Relaxed point defects in BaNiO3 (R-3m)

Each is one defect in a periodic cell, named by the atoms that it adds and removes. Nearby atoms may have rearranged, and its site needn't be the most stable one. Unless it was free, the lattice is the bulk crystal's, which may come from another functional.

One O vacancy (Ba28Ni28O83, net moment 2 μB), relaxed in r2SCAN+U:
139
Lattice="11.2887 0 0 -5.6443 9.7763 0 5.6443 -3.2588 16.4887" pbc="T T T"
Ni 0 0 0
Ni 5.645 0 0
Ni 2.822 4.9 0.004
O 0.002 1.431 1.2
O 5.643 1.431 1.2
Ba 2.822 1.617 1.199
Ba 8.466 1.624 1.175
O -1.575 4.145 1.18
O 7.219 4.145 1.18
O 1.577 4.168 1.194
O 4.067 4.168 1.194
O -2.822 6.3 1.196
O 2.822 6.328 1.211
Ba -0.013 6.51 1.183
Ba 5.658 6.51 1.183
O 1.246 9.048 1.19
O 4.398 9.048 1.19
O -4.401 9.051 1.187
O -1.244 9.051 1.187
Ni 5.644 -0.012 2.388
Ni 11.289 -0.012 2.388
Ni 2.822 4.881 2.396
Ni 8.466 4.854 2.39
Ba -0.002 3.257 3.534
Ba 5.646 3.257 3.534
Ba 2.822 8.124 3.497
O 1.241 0.702 3.579
O 4.403 0.702 3.579
O 6.889 0.704 3.576
O 10.044 0.704 3.576
O 2.822 3.445 3.586
O 8.466 3.425 3.597
O -1.575 5.569 3.561
O 1.581 5.594 3.589
O 4.064 5.594 3.589
O 7.22 5.569 3.561
Ba -2.822 8.107 3.584
O 0.004 8.328 3.579
O 5.64 8.328 3.579
Ni 5.644 -0.012 4.782
Ni 11.289 -0.012 4.782
Ni 2.822 4.878 4.792
Ni 8.466 4.903 4.797
Ba 8.466 1.614 5.792
O 8.466 6.463 5.809
Ba 2.822 1.61 5.928
Ba -0.006 6.516 5.933
Ba 5.65 6.516 5.933
O 4.431 -0.709 5.997
O 6.877 -0.71 5.987
O 10.056 -0.71 5.987
O 12.502 -0.709 5.997
O 5.644 1.409 5.974
O 11.289 1.409 5.974
O 1.597 4.177 6
O 4.047 4.177 6
O 7.25 4.218 6.047
O 9.683 4.218 6.047
O 2.822 6.294 5.994
Ni 5.663 0.006 7.203
Ni 11.27 0.006 7.203
Ni 2.822 4.887 7.212
Ni 8.466 5.085 7.207
O 7.062 0.944 8.133
O 9.871 0.944 8.133
Ba 2.822 -1.595 8.247
O 5.644 -1.629 8.245
O 11.289 -1.629 8.245
O 1.427 0.793 8.236
O 4.217 0.793 8.236
Ba 0.08 3.259 8.244
O 2.822 3.258 8.243
Ba 5.564 3.259 8.244
Ba 2.822 8.114 8.242
O 1.428 5.725 8.253
O 4.216 5.725 8.253
O 7.061 5.575 8.354
O 9.872 5.575 8.354
Ni 8.466 1.433 9.28
Ni 2.822 1.631 9.277
Ni -0.019 6.512 9.285
Ni 5.663 6.512 9.285
O 7.25 2.3 10.441
O 9.683 2.3 10.441
O 2.822 0.224 10.495
O 1.597 2.341 10.488
O 4.047 2.341 10.488
O 0 5.108 10.514
O 5.645 5.108 10.514
O -1.233 7.227 10.501
O 1.213 7.227 10.492
O 4.431 7.227 10.492
O 6.877 7.227 10.501
Ba 5.65 0.002 10.556
Ba 11.283 0.002 10.556
Ba 2.822 4.907 10.56
O 8.466 0.054 10.678
Ba 8.466 4.904 10.695
Ni 2.822 1.64 11.696
Ni 8.466 1.615 11.691
Ni 0 6.529 11.706
Ni 5.645 6.529 11.706
O 5.64 -1.81 12.909
O 11.293 -1.81 12.909
Ba 8.466 -1.589 12.903
O 4.064 0.924 12.899
O 7.22 0.948 12.926
O 9.713 0.948 12.926
O 12.869 0.924 12.899
O 2.822 3.074 12.903
O 8.466 3.092 12.89
O 1.241 5.815 12.909
O 4.403 5.815 12.909
O 6.889 5.813 12.912
O 10.044 5.813 12.912
Ba 14.111 -1.606 12.99
Ba 5.646 3.261 12.955
Ba 11.287 3.261 12.955
Ni 2.822 1.637 14.092
Ni 8.466 1.664 14.098
Ni 0.001 6.53 14.099
Ni 5.644 6.53 14.099
O 6.888 -2.534 15.301
O 10.045 -2.534 15.301
O 12.535 -2.53 15.299
O 15.687 -2.53 15.299
Ba 5.658 0.007 15.305
Ba 11.275 0.007 15.305
O 8.466 0.217 15.292
O 14.111 0.189 15.276
O 4.067 2.35 15.294
O 12.866 2.35 15.294
O 7.219 2.373 15.308
O 9.714 2.373 15.308
Ba 2.822 4.901 15.289
Ba 8.466 4.894 15.314
O 5.643 5.086 15.288
O 11.29 5.086 15.288
Ni 14.111 1.618 16.484
